Relaxed point defects in Ca3GaN3 (P63/m)

Each is one defect in a periodic cell, named by the atoms that it adds and removes. Nearby atoms may have rearranged, and its site needn't be the most stable one. Unless it was free, the lattice is the bulk crystal's, which may come from another functional.

N in place of one Ca atom (Ca35Ga12N37, charge +1), loosely relaxed in r2SCAN:
84
Lattice="0 0 10.0993 10.735 6.1979 0 0 12.3958 0" pbc="T T T"
N 0.004 1.644 1.099
Ca 0.761 10.257 1.245
N 2.537 11.784 1.219
Ca 4.749 12.849 1.245
Ca 4.318 3.949 1.255
Ga 0.227 4.377 1.266
N 1.996 4.501 1.264
N 6.064 5.645 1.259
Ca 8.347 6.47 1.26
Ca 1.415 6.816 1.252
Ca 5.107 7.921 1.254
N 2.844 8.585 1.252
Ga 3.62 10.29 1.25
Ca 7.779 10.403 1.255
N 5.493 10.515 1.255
N 9.646 11.817 1.253
Ca 8.646 14.157 1.252
N 6.335 14.747 1.253
Ga 7.105 16.455 1.254
N 8.997 16.642 1.251
N 0.407 0.917 1.886
Ca 2.153 12.08 3.637
N 8.289 6.73 3.746
Ga 7.183 8.268 3.733
N 8.045 9.962 3.682
Ga 3.55 2.108 3.778
N 4.398 3.805 3.777
Ca 2.114 4.512 3.81
Ca 5.834 5.763 3.787
N 1.089 6.748 3.771
N 5.3 8.124 3.776
Ca 2.828 8.437 3.795
N 0.782 10.008 3.759
Ca 5.639 10.678 3.782
Ca 9.467 11.973 3.815
N 4.6 12.927 3.763
N 8.842 14.279 3.766
Ga 10.729 14.488 3.775
Ca 6.37 14.555 3.772
Ca 9.208 16.834 3.785
N 1.667 2.05 3.923
Ca 10.02 8.382 3.949
Ca 1.547 1.753 6.313
Ca 4.344 4.029 6.31
Ga 0.032 4.158 6.314
N 1.905 4.369 6.303
N 6.09 5.702 6.31
Ca 8.441 6.611 6.316
Ca 1.322 6.677 6.303
Ca 5.098 7.971 6.305
N 2.797 8.64 6.302
N 9.925 8.635 6.318
Ca 7.927 10.223 6.313
Ca 0.775 10.261 6.299
Ga 3.586 10.368 6.294
N 5.495 10.518 6.298
N 2.494 11.906 6.29
N 9.641 11.883 6.305
Ca 4.853 12.85 6.299
Ca 8.649 14.144 6.303
N 6.345 14.81 6.301
Ga 7.149 16.521 6.302
N 9.039 16.692 6.302
N 1.674 2.003 8.692
Ca 10.055 8.361 8.717
Ga 3.546 2.099 8.836
N 4.395 3.801 8.836
Ca 2.104 4.489 8.8
Ca 5.833 5.761 8.831
N 1.095 6.741 8.839
N 5.309 8.122 8.831
Ga -0.001 8.283 8.828
Ca 2.832 8.433 8.804
N 0.785 10.002 8.835
Ca 5.644 10.675 8.821
Ca 9.472 11.968 8.799
N 4.619 12.926 8.829
N 8.846 14.274 8.844
Ca 6.372 14.558 8.826
Ca 9.208 16.824 8.821
N 8.3 6.724 8.89
Ga 7.194 8.266 8.883
N 8.042 9.963 8.931
Ca 2.217 12.046 8.912

N in place of one Ca atom (Ca35Ga12N37, charge +3), loosely relaxed in r2SCAN:
84
Lattice="0 0 10.0993 10.735 6.1979 0 0 12.3958 0" pbc="T T T"
Ga 10.623 10.4 0.97
Ca 4.415 3.945 1.219
Ca 0.747 10.169 1.24
Ga 3.577 10.211 1.246
N 2.503 11.716 1.247
N 9.666 11.902 1.248
Ca 4.729 12.791 1.214
Ca 8.658 14.156 1.235
N 6.095 5.645 1.259
Ca 8.481 6.511 1.279
Ca 1.37 6.662 1.284
Ca 5.116 7.883 1.258
N 2.806 8.477 1.25
Ca 7.716 10.429 1.296
N 5.449 10.47 1.267
N 6.331 14.774 1.264
Ga 7.16 16.479 1.26
N 9.038 16.638 1.26
N 1.742 3.873 1.633
N 10.688 8.565 1.63
N 1.167 2.718 2.122
N 1.664 2.059 3.201
Ga 3.649 2.164 3.627
Ca 2.162 11.995 3.593
Ga 7.122 8.261 3.742
N 7.974 9.966 3.719
N 4.518 12.945 3.749
N 4.388 3.844 3.758
Ca 5.872 5.761 3.793
N 1.101 6.719 3.757
N 8.246 6.727 3.761
N 5.256 8.102 3.792
Ga 0.002 8.272 3.762
Ca 2.829 8.415 3.793
N 0.793 9.981 3.759
Ca 5.58 10.639 3.801
Ca 9.469 11.951 3.797
N 8.857 14.251 3.763
Ca 6.441 14.518 3.774
Ca 9.218 16.823 3.793
Ca 2.184 4.667 3.924
Ca 9.87 8.382 3.912
N 1.896 4.275 6.226
N 2.468 11.915 6.229
Ca 4.402 3.984 6.313
Ga 0.003 4.12 6.28
N 6.093 5.672 6.316
Ca 8.439 6.589 6.327
Ca 1.296 6.676 6.314
Ca 5.081 7.947 6.319
N 2.771 8.621 6.318
N 9.957 8.585 6.295
Ca 0.761 10.242 6.302
Ca 7.891 10.211 6.292
Ga 3.554 10.354 6.296
N 5.462 10.516 6.305
N 9.649 11.856 6.291
Ca 4.834 12.84 6.31
Ca 8.658 14.137 6.295
N 6.343 14.794 6.288
Ga 7.167 16.503 6.304
N 9.048 16.671 6.296
Ca 1.541 1.713 6.356
Ca 2.099 4.432 8.633
N 1.681 2.01 8.657
Ca 10.062 8.292 8.74
Ga 3.551 2.076 8.847
Ca 5.862 5.756 8.83
N 5.335 8.116 8.833
Ga 0.014 8.222 8.848
Ca 2.847 8.352 8.827
N 0.815 9.926 8.835
Ca 5.63 10.636 8.821
Ca 9.404 11.967 8.755
N 4.61 12.905 8.841
N 8.858 14.264 8.821
Ca 6.387 14.536 8.832
Ca 9.235 16.795 8.82
N 4.364 3.801 8.859
N 1.095 6.626 8.882
N 8.316 6.697 8.895
Ga 7.219 8.243 8.91
N 8.084 9.938 8.993
Ca 2.179 12.024 8.965

N in place of one Ca atom (Ca35Ga12N37, charge -1), loosely relaxed in r2SCAN:
84
Lattice="0 0 10.0993 10.735 6.1979 0 0 12.3958 0" pbc="T T T"
Ga 0.115 4.004 1.262
Ca 4.278 3.968 1.258
N 1.936 4.463 1.261
N 6.071 5.649 1.26
Ca 1.248 6.634 1.259
Ca 8.484 6.622 1.255
Ca 5.123 7.89 1.257
N 2.821 8.555 1.258
N 9.801 8.646 1.263
Ca 0.754 10.233 1.258
Ca 7.98 10.222 1.258
Ga 3.64 10.254 1.268
N 5.511 10.441 1.259
N 9.697 11.859 1.26
N 1.854 12.431 1.253
Ca 4.87 12.842 1.261
N 2.243 13.535 1.322
Ca 8.665 14.114 1.257
N 6.357 14.762 1.261
Ga 7.148 16.494 1.259
N 9.048 16.661 1.258
Ca 10.048 8.347 3.685
N 4.603 12.882 3.743
Ga 3.554 2.082 3.776
N 4.397 3.778 3.777
Ca 2.078 4.476 3.767
Ca 5.857 5.758 3.781
N 8.259 6.699 3.778
N 1.078 6.752 3.809
N 5.286 8.083 3.794
Ga 7.188 8.268 3.782
Ca 2.829 8.373 3.768
N 0.803 10.023 3.756
N 7.954 9.998 3.802
Ca 5.652 10.626 3.779
Ca 9.444 11.954 3.77
N 8.837 14.311 3.787
Ga 10.727 14.487 3.778
Ca 6.378 14.555 3.776
Ca 9.218 16.849 3.779
Ca 2.219 12.027 3.891
N 1.703 1.947 3.962
Ca 1.465 1.8 6.304
Ca 4.317 4.02 6.309
N 1.883 4.36 6.303
N 6.069 5.674 6.308
Ca 1.29 6.648 6.306
Ca 8.491 6.644 6.305
Ca 5.09 7.937 6.309
N 2.769 8.612 6.309
N 9.901 8.641 6.311
Ca 0.744 10.192 6.312
Ca 7.924 10.228 6.309
Ga 3.57 10.321 6.311
Ga 10.729 10.346 6.307
N 5.45 10.505 6.309
N 2.466 11.866 6.311
N 9.641 11.902 6.309
Ca 4.853 12.826 6.31
Ca 8.653 14.129 6.308
N 6.341 14.79 6.31
Ga 7.15 16.516 6.308
N 9.043 16.681 6.308
N 1.701 1.949 8.644
Ca 2.22 12.028 8.735
Ga 3.549 2.088 8.839
N 4.4 3.78 8.836
Ca 5.859 5.757 8.842
N 1.082 6.749 8.811
N 8.262 6.7 8.835
N 5.288 8.083 8.827
Ga 7.19 8.268 8.835
Ca 2.831 8.377 8.847
N 7.949 10.001 8.811
Ca 5.645 10.627 8.846
N 8.839 14.308 8.831
Ga 10.728 14.484 8.839
Ca 6.377 14.556 8.844
Ca 9.212 16.846 8.838
Ca 2.079 4.472 8.852
Ca 10.05 8.353 8.937
N 0.8 10.022 8.862
Ca 9.446 11.952 8.852
N 4.6 12.888 8.883

N in place of one Ca atom (Ca35Ga12N37, charge -3), loosely relaxed in r2SCAN:
84
Lattice="0 0 10.0993 10.735 6.1979 0 0 12.3958 0" pbc="T T T"
Ca 4.429 3.886 1.265
N 1.873 4.16 1.263
N 2.666 5.276 1.255
N 6.141 5.605 1.262
Ca 8.479 6.593 1.263
Ca 1.146 6.782 1.264
Ca 4.968 7.749 1.262
N 2.727 8.565 1.264
N 9.694 8.608 1.263
Ca 0.769 10.205 1.265
Ga 3.591 10.231 1.263
Ca 7.852 10.196 1.264
Ga 10.659 10.233 1.262
N 5.462 10.411 1.262
N 2.526 11.75 1.264
N 9.536 11.853 1.261
Ca 4.765 12.768 1.262
Ca 8.657 14.073 1.262
N 6.39 14.729 1.264
Ga 7.208 16.452 1.263
N 9.083 16.637 1.262
Ca 2.132 4.492 3.704
Ca 10.07 8.343 3.661
Ca 2.201 12.027 3.674
N 4.44 3.728 3.812
Ca 5.844 5.717 3.783
N 1.028 6.724 3.826
N 8.249 6.673 3.802
N 5.257 8.033 3.788
Ga 7.166 8.232 3.781
Ca 2.781 8.335 3.774
N 0.767 9.981 3.799
N 7.905 9.969 3.819
Ca 5.613 10.596 3.783
Ca 9.419 11.912 3.762
N 4.635 12.864 3.774
N 8.804 14.28 3.807
Ga 3.552 14.445 3.797
Ca 6.37 14.502 3.779
Ga 10.686 14.462 3.811
Ca 9.207 16.826 3.789
N 1.706 1.933 3.965
Ca 1.47 1.72 6.308
Ca 4.301 3.982 6.312
Ga 0.006 4.112 6.311
N 1.889 4.35 6.312
N 6.057 5.653 6.312
Ca 1.262 6.612 6.312
Ca 8.49 6.629 6.312
Ca 5.067 7.914 6.312
N 2.759 8.574 6.313
N 9.903 8.609 6.311
Ca 0.753 10.211 6.313
Ca 7.923 10.185 6.313
Ga 3.546 10.301 6.312
N 5.436 10.455 6.312
N 2.47 11.847 6.311
N 9.623 11.859 6.311
Ca 4.826 12.79 6.311
Ca 8.64 14.1 6.312
N 6.348 14.764 6.313
Ga 7.14 16.492 6.312
N 9.031 16.671 6.312
N 1.706 1.93 8.654
N 4.438 3.727 8.81
Ca 5.847 5.715 8.842
N 1.028 6.727 8.799
N 8.25 6.674 8.824
N 5.258 8.031 8.839
Ga 7.167 8.233 8.845
Ca 2.779 8.337 8.848
N 0.767 9.983 8.826
N 7.903 9.971 8.803
Ca 5.611 10.594 8.843
N 8.803 14.28 8.821
Ga 3.551 14.444 8.826
Ca 6.369 14.505 8.845
Ga 10.685 14.463 8.814
Ca 9.204 16.826 8.837
Ca 2.128 4.494 8.923
Ca 9.421 11.911 8.863
N 4.636 12.864 8.852
Ca 10.071 8.348 8.964
Ca 2.203 12.026 8.955

N in place of one Ca atom (Ca35Ga12N37, charge -5), loosely relaxed in r2SCAN:
84
Lattice="0 0 10.0993 10.735 6.1979 0 0 12.3958 0" pbc="T T T"
N 3.445 2.058 1.264
Ga 0.068 4.036 1.26
Ca 4.214 4.118 1.258
N 1.826 4.619 1.256
N 6.181 5.734 1.261
Ca 8.517 6.63 1.259
Ca 1.13 6.686 1.259
Ca 5.12 7.85 1.261
N 2.821 8.41 1.259
N 9.759 8.67 1.259
Ca 0.794 10.106 1.258
Ga 3.642 10.139 1.26
Ca 7.931 10.228 1.26
N 5.524 10.291 1.261
N 2.508 11.562 1.259
N 9.6 11.88 1.26
Ca 4.865 12.795 1.259
Ca 8.691 14.175 1.258
N 6.52 14.8 1.262
Ga 7.184 16.534 1.26
N 9.103 16.713 1.259
Ga 3.449 2.091 3.185
Ca 2.224 12.076 3.644
Ca 10.073 8.336 3.684
N 4.366 3.827 3.779
Ca 2.066 4.425 3.797
Ca 5.824 5.737 3.783
N 1.029 6.724 3.84
N 8.261 6.703 3.802
N 5.268 8.064 3.82
Ca 2.8 8.338 3.762
Ga 7.17 8.264 3.796
N 0.778 9.977 3.8
N 7.922 10.002 3.817
Ca 5.615 10.67 3.771
Ca 9.396 11.957 3.76
N 4.616 12.888 3.777
N 8.806 14.308 3.819
Ga 10.693 14.468 3.835
Ca 6.252 14.575 3.761
Ca 9.212 16.84 3.768
N 1.654 1.977 3.956
Ca 1.507 1.749 6.312
Ca 4.28 3.959 6.308
Ga 7.125 4.132 6.312
N 1.849 4.38 6.308
N 6.055 5.688 6.311
Ca 1.253 6.636 6.308
Ca 8.481 6.643 6.309
Ca 5.064 7.943 6.311
N 2.762 8.592 6.309
N 9.878 8.626 6.311
Ca 0.754 10.232 6.308
Ca 7.895 10.219 6.31
Ga 3.545 10.329 6.309
Ga 10.707 10.324 6.309
N 5.432 10.492 6.309
N 2.444 11.854 6.31
N 9.596 11.884 6.309
Ca 4.753 12.863 6.309
Ca 8.595 14.129 6.311
N 6.322 14.812 6.312
N 9.024 16.694 6.308
N 1.657 1.973 8.662
N 4.365 3.825 8.843
Ca 2.068 4.427 8.823
Ca 5.825 5.737 8.84
N 1.028 6.724 8.776
N 8.26 6.703 8.819
N 5.268 8.064 8.8
Ga 7.169 8.264 8.825
N 0.777 9.977 8.815
N 7.921 10.002 8.801
N 4.616 12.886 8.846
N 8.806 14.307 8.803
Ga 10.693 14.468 8.784
Ca 9.21 16.839 8.85
Ca 2.799 8.337 8.854
Ca 10.074 8.335 8.934
Ca 5.615 10.669 8.852
Ca 9.394 11.956 8.86
Ca 6.246 14.577 8.86
Ca 2.229 12.07 8.967
Ga 3.444 2.087 9.441

N in place of one Ca atom (Ca35Ga12N37, charge +2, atomic moments summing to 0.6 μB), loosely relaxed in r2SCAN:
84
Lattice="0 0 10.0993 10.735 6.1979 0 0 12.3958 0" pbc="T T T"
Ga 10.674 10.379 0.758
Ca 4.409 3.934 1.222
Ca 0.752 10.161 1.236
N 2.514 11.708 1.247
Ca 4.741 12.78 1.212
Ca 8.668 14.126 1.235
N 6.092 5.635 1.266
Ca 8.472 6.512 1.279
Ca 1.336 6.617 1.287
Ca 5.11 7.875 1.258
N 2.797 8.471 1.257
Ga 3.585 10.2 1.251
Ca 7.761 10.408 1.284
N 5.46 10.457 1.272
N 9.676 11.886 1.275
N 6.335 14.762 1.266
Ga 7.159 16.467 1.264
N 9.036 16.644 1.263
N 1.757 3.897 1.681
N 10.688 8.617 1.694
N 1.161 2.765 2.175
N 1.663 2.089 3.259
Ga 3.644 2.168 3.634
Ca 2.16 12.011 3.583
N 7.958 9.962 3.732
N 4.524 12.948 3.746
N 4.408 3.84 3.777
Ca 5.872 5.758 3.798
N 1.106 6.728 3.769
N 8.239 6.721 3.764
N 5.248 8.091 3.794
Ga 0 8.272 3.769
Ga 7.115 8.258 3.75
Ca 2.824 8.41 3.786
N 0.791 9.986 3.757
Ca 5.591 10.639 3.791
Ca 9.484 11.939 3.762
N 8.855 14.257 3.773
Ca 6.439 14.514 3.776
Ca 9.222 16.821 3.791
Ca 2.193 4.672 3.936
Ca 9.859 8.392 3.92
N 1.894 4.289 6.24
N 2.469 11.916 6.206
Ca 1.544 1.72 6.327
Ca 4.395 3.98 6.33
Ga 0 4.126 6.285
N 6.088 5.667 6.326
Ca 8.432 6.6 6.336
Ca 1.286 6.687 6.324
Ca 5.077 7.947 6.324
N 2.768 8.626 6.311
N 9.957 8.589 6.299
Ca 0.76 10.243 6.298
Ca 7.884 10.214 6.301
Ga 3.551 10.354 6.279
N 5.454 10.515 6.294
N 9.645 11.859 6.289
Ca 4.835 12.837 6.309
Ca 8.667 14.131 6.3
N 6.348 14.792 6.295
Ga 7.169 16.502 6.307
N 9.048 16.683 6.296
N 1.702 1.96 8.616
Ca 2.06 4.415 8.651
Ca 10.079 8.333 8.736
Ga 3.559 2.063 8.835
Ca 5.856 5.753 8.839
N 5.31 8.092 8.833
Ga 0.015 8.237 8.839
Ca 2.838 8.36 8.834
N 0.809 9.953 8.83
Ca 5.627 10.626 8.822
Ca 9.426 11.948 8.775
N 4.628 12.893 8.839
N 8.858 14.276 8.821
Ca 6.394 14.522 8.837
Ca 9.237 16.802 8.825
N 4.361 3.793 8.866
N 1.114 6.671 8.852
N 8.314 6.71 8.903
Ga 7.2 8.247 8.897
N 8.007 9.959 8.935
Ca 2.189 12.017 8.956

N in place of one Ca atom (Ca35Ga12N37, charge -2, atomic moments summing to 0.6 μB), loosely relaxed in r2SCAN:
84
Lattice="0 0 10.0993 10.735 6.1979 0 0 12.3958 0" pbc="T T T"
Ca 4.457 3.869 1.264
N 1.978 4.125 1.262
N 2.657 5.26 1.258
N 6.144 5.604 1.262
Ca 8.48 6.579 1.262
Ca 1.123 6.797 1.263
Ca 4.995 7.775 1.262
N 2.734 8.555 1.263
N 9.712 8.611 1.262
Ca 0.77 10.202 1.264
Ga 3.591 10.229 1.263
Ca 7.857 10.197 1.263
Ga 10.67 10.2 1.264
N 5.464 10.414 1.262
N 2.523 11.746 1.263
N 9.606 11.823 1.261
Ca 4.762 12.766 1.262
Ca 8.654 14.072 1.262
N 6.394 14.73 1.263
Ga 7.216 16.454 1.262
N 9.089 16.625 1.262
Ca 10.042 8.326 3.695
Ca 2.189 12.037 3.665
Ga 3.543 2.063 3.786
N 4.426 3.746 3.809
Ca 2.116 4.47 3.803
Ca 5.849 5.722 3.783
N 1.034 6.7 3.812
N 8.248 6.675 3.798
N 5.256 8.04 3.787
Ga 7.16 8.234 3.78
Ca 2.786 8.342 3.776
N 0.771 9.966 3.796
N 7.911 9.969 3.814
Ca 5.608 10.604 3.783
Ca 9.404 11.916 3.786
N 4.616 12.878 3.77
N 8.809 14.266 3.799
Ga 10.693 14.449 3.812
Ca 6.367 14.507 3.781
Ca 9.209 16.819 3.789
N 1.688 1.976 3.955
Ca 1.475 1.719 6.311
Ca 4.327 3.975 6.313
N 1.887 4.362 6.312
N 6.063 5.654 6.311
Ca 1.257 6.631 6.312
Ca 8.478 6.623 6.312
Ca 5.06 7.915 6.312
N 2.754 8.582 6.313
N 9.904 8.609 6.313
Ca 0.753 10.216 6.313
Ca 7.908 10.185 6.313
Ga 3.539 10.311 6.312
Ga 10.733 10.311 6.311
N 5.43 10.463 6.311
N 2.462 11.859 6.312
N 9.621 11.862 6.311
Ca 4.818 12.795 6.312
Ca 8.637 14.107 6.312
N 6.345 14.769 6.312
Ga 7.147 16.495 6.312
N 9.035 16.664 6.311
N 1.687 1.977 8.668
Ga 3.543 2.063 8.839
N 4.427 3.745 8.813
Ca 2.118 4.472 8.823
Ca 5.848 5.722 8.842
N 1.033 6.7 8.813
N 8.247 6.674 8.828
N 5.256 8.04 8.839
Ga 7.16 8.234 8.845
Ca 2.785 8.34 8.846
N 0.771 9.967 8.829
N 7.911 9.969 8.808
Ca 5.609 10.604 8.842
Ca 9.402 11.917 8.84
N 8.809 14.267 8.827
Ga 10.692 14.45 8.814
Ca 6.367 14.506 8.841
Ca 9.209 16.819 8.837
Ca 10.042 8.324 8.927
N 4.616 12.878 8.857
Ca 2.187 12.039 8.963

N in place of one Ca atom (Ca35Ga12N37, charge -4, atomic moments summing to 0.7 μB), loosely relaxed in r2SCAN:
84
Lattice="0 0 10.0993 10.735 6.1979 0 0 12.3958 0" pbc="T T T"
N 3.455 2.095 1.26
Ga 0.059 4.03 1.261
Ga 7.147 4.127 1.26
Ca 4.201 4.207 1.259
N 1.844 4.552 1.26
N 6.165 5.737 1.26
Ca 8.506 6.618 1.259
Ca 1.156 6.66 1.259
Ca 5.125 7.869 1.26
N 2.811 8.421 1.26
N 9.762 8.661 1.26
Ca 0.774 10.131 1.261
Ga 3.625 10.145 1.26
Ca 7.934 10.226 1.261
N 5.511 10.316 1.26
N 2.512 11.593 1.259
N 9.617 11.876 1.259
Ca 4.836 12.733 1.259
Ca 8.639 14.15 1.26
N 6.427 14.794 1.261
N 9.061 16.68 1.259
Ga 3.485 2.101 3.269
Ca 10.07 8.337 3.682
Ca 2.226 12.062 3.668
N 4.374 3.834 3.778
Ca 2.062 4.43 3.813
Ca 5.838 5.747 3.793
N 1.033 6.721 3.833
N 8.263 6.702 3.8
N 5.273 8.071 3.816
Ca 2.798 8.342 3.766
Ga 7.175 8.265 3.796
N 0.77 9.975 3.793
N 7.924 10.001 3.816
Ca 5.616 10.659 3.778
Ca 9.401 11.95 3.764
N 4.622 12.899 3.763
N 8.802 14.297 3.807
Ga 10.691 14.463 3.822
Ca 6.276 14.576 3.774
Ca 9.202 16.83 3.77
N 1.671 1.975 3.934
Ca 1.517 1.757 6.309
Ca 4.289 3.969 6.309
Ga 7.129 4.133 6.31
N 1.852 4.376 6.31
N 6.058 5.689 6.31
Ca 1.251 6.641 6.309
Ca 8.483 6.643 6.309
Ca 5.071 7.951 6.31
N 2.763 8.595 6.31
N 9.894 8.62 6.311
Ca 0.751 10.223 6.31
Ca 7.899 10.211 6.31
Ga 3.544 10.33 6.309
Ga 10.708 10.324 6.31
N 5.431 10.503 6.308
N 2.444 11.859 6.309
N 9.599 11.883 6.309
Ca 4.756 12.864 6.309
Ca 8.604 14.13 6.309
N 6.324 14.812 6.311
N 9.026 16.688 6.309
N 1.673 1.974 8.684
N 4.374 3.834 8.842
Ca 2.062 4.43 8.808
Ca 5.839 5.746 8.828
N 1.032 6.721 8.787
N 8.263 6.702 8.821
N 5.272 8.07 8.803
Ga 7.174 8.265 8.825
N 0.77 9.975 8.825
N 7.923 10.001 8.802
Ca 5.616 10.66 8.842
N 8.802 14.296 8.813
Ga 10.69 14.463 8.798
Ca 6.276 14.579 8.844
Ca 9.2 16.829 8.849
Ca 2.798 8.343 8.851
Ca 10.071 8.337 8.937
Ca 9.401 11.949 8.857
N 4.624 12.898 8.858
Ca 2.228 12.061 8.953
Ga 3.485 2.1 9.351

N in place of one Ga atom (Ca36Ga11N37, charge +2), loosely relaxed in r2SCAN:
84
Lattice="0 0 10.0993 10.735 6.1979 0 0 12.3958 0" pbc="T T T"
Ca 1.492 1.747 1.257
Ca 4.403 3.986 1.258
N 0.004 4.141 1.258
Ga 7.143 4.13 1.258
N 1.358 4.225 1.253
N 6.064 5.677 1.256
Ca 1.322 6.624 1.256
Ca 8.38 6.57 1.257
Ca 5.077 7.965 1.258
N 2.776 8.61 1.258
N 10.137 9.124 1.266
Ca 0.769 10.214 1.258
Ca 7.919 10.235 1.258
Ga 3.574 10.334 1.259
N 5.467 10.503 1.258
N 9.988 11.466 1.251
N 2.48 11.886 1.258
Ca 4.872 12.823 1.257
Ca 8.649 14.237 1.257
N 6.35 14.816 1.258
N 9.025 16.69 1.257
N 4.326 3.811 3.724
N 8.285 6.745 3.723
N 8.847 14.241 3.724
N 1.661 1.925 3.756
Ga 3.556 2.072 3.765
Ca 2.024 4.432 3.823
Ca 5.822 5.786 3.791
N 1.078 6.679 3.756
N 5.284 8.117 3.779
Ga 0.003 8.246 3.764
Ga 7.164 8.281 3.764
Ca 2.827 8.362 3.783
Ca 9.978 8.428 3.823
N 0.797 9.96 3.776
N 7.986 9.996 3.755
Ca 5.657 10.671 3.783
Ca 9.46 11.936 3.824
Ca 2.242 11.966 3.784
N 4.641 12.922 3.78
Ca 6.388 14.554 3.79
Ca 9.246 16.854 3.789
Ca 1.5 1.726 6.305
Ca 4.331 4.025 6.307
Ga 7.152 4.134 6.307
N 1.883 4.289 6.307
N 6.079 5.695 6.306
Ca 1.326 6.641 6.307
Ca 8.467 6.63 6.306
Ca 5.086 7.96 6.306
N 2.774 8.611 6.306
N 9.921 8.619 6.31
Ca 0.763 10.207 6.306
Ca 7.892 10.228 6.308
Ga 3.575 10.332 6.307
Ga 10.731 10.331 6.308
N 5.465 10.499 6.308
N 2.484 11.884 6.306
N 9.65 11.887 6.305
Ca 4.873 12.827 6.306
Ca 8.657 14.141 6.308
N 6.339 14.819 6.307
N 9.04 16.679 6.306
Ga 3.556 2.071 8.849
Ca 2.016 4.431 8.793
Ca 5.831 5.779 8.824
N 5.284 8.111 8.836
Ga 0.004 8.249 8.849
Ca 2.827 8.373 8.83
Ca 9.979 8.434 8.792
N 0.792 9.965 8.836
Ca 5.648 10.666 8.832
Ca 9.469 11.932 8.793
Ca 2.251 11.96 8.831
N 4.646 12.925 8.836
Ca 6.39 14.565 8.823
Ca 9.235 16.85 8.825
N 1.662 1.919 8.859
N 4.321 3.812 8.887
N 1.083 6.685 8.854
N 8.289 6.747 8.891
Ga 7.164 8.28 8.852
N 7.982 9.995 8.861
N 8.849 14.237 8.891

N in place of one Ga atom (Ca36Ga11N37, charge -2), loosely relaxed in r2SCAN:
84
Lattice="0 0 10.0993 10.735 6.1979 0 0 12.3958 0" pbc="T T T"
N 10.085 10.356 0.612
Ca 8.425 6.621 1.238
N 9.948 9.156 1.233
N 9.741 11.532 1.234
Ca 8.677 14.087 1.235
Ca 1.458 2.204 1.274
Ca 4.483 3.993 1.259
N 2.281 4.371 1.302
N 6.178 5.642 1.271
Ca 1.305 6.398 1.265
Ca 5.094 7.908 1.265
N 2.75 8.602 1.269
Ca 0.759 10.168 1.26
Ca 7.737 10.249 1.313
Ga 3.527 10.328 1.276
N 5.393 10.532 1.281
N 2.432 11.888 1.267
Ca 4.813 12.831 1.266
N 6.425 14.742 1.259
Ga 7.227 16.47 1.265
N 9.099 16.64 1.26
Ga 7.16 8.265 3.605
Ca 2.156 4.492 3.713
Ca 2.195 12.017 3.729
N 8.849 14.226 3.746
N 1.665 1.973 3.778
Ga 3.57 2.088 3.793
Ca 5.883 5.754 3.805
N 1.072 6.684 3.768
N 8.323 6.731 3.774
N 5.261 8.06 3.794
Ca 2.815 8.346 3.751
Ca 9.944 8.497 3.804
N 0.792 9.963 3.795
N 7.902 10.022 3.826
Ca 5.604 10.637 3.814
Ca 9.451 11.895 3.791
N 4.61 12.9 3.795
Ga 10.731 14.437 3.765
Ca 6.403 14.514 3.79
Ca 9.244 16.85 3.777
N 4.471 3.753 3.854
Ca 1.497 1.77 6.324
Ca 4.346 4.026 6.33
Ga 0.028 4.152 6.309
N 1.914 4.306 6.315
N 6.105 5.674 6.314
Ca 1.333 6.622 6.323
Ca 8.482 6.641 6.33
Ca 5.097 7.962 6.324
N 2.767 8.604 6.307
N 9.939 8.644 6.304
Ca 0.756 10.207 6.315
Ca 7.892 10.223 6.321
Ga 3.536 10.336 6.31
N 5.419 10.507 6.309
N 2.451 11.897 6.313
N 9.664 11.888 6.297
Ca 4.851 12.826 6.319
Ca 8.678 14.109 6.319
N 6.389 14.771 6.315
Ga 7.174 16.501 6.312
N 9.062 16.669 6.306
Ga 3.567 2.089 8.842
N 4.455 3.759 8.795
Ca 5.881 5.762 8.826
N 1.083 6.693 8.838
N 8.3 6.723 8.839
N 0.796 9.965 8.832
N 7.865 10.027 8.756
Ca 5.6 10.63 8.826
Ca 9.444 11.866 8.847
N 4.612 12.901 8.837
Ca 6.4 14.517 8.832
Ca 9.244 16.845 8.843
N 1.669 1.972 8.862
N 5.243 8.06 8.852
Ca 2.814 8.347 8.881
Ca 9.944 8.551 8.851
Ca 2.195 12.021 8.904
N 8.849 14.255 8.854
Ga 10.732 14.434 8.852
Ca 2.091 4.478 8.952
Ga 7.153 8.275 9.047
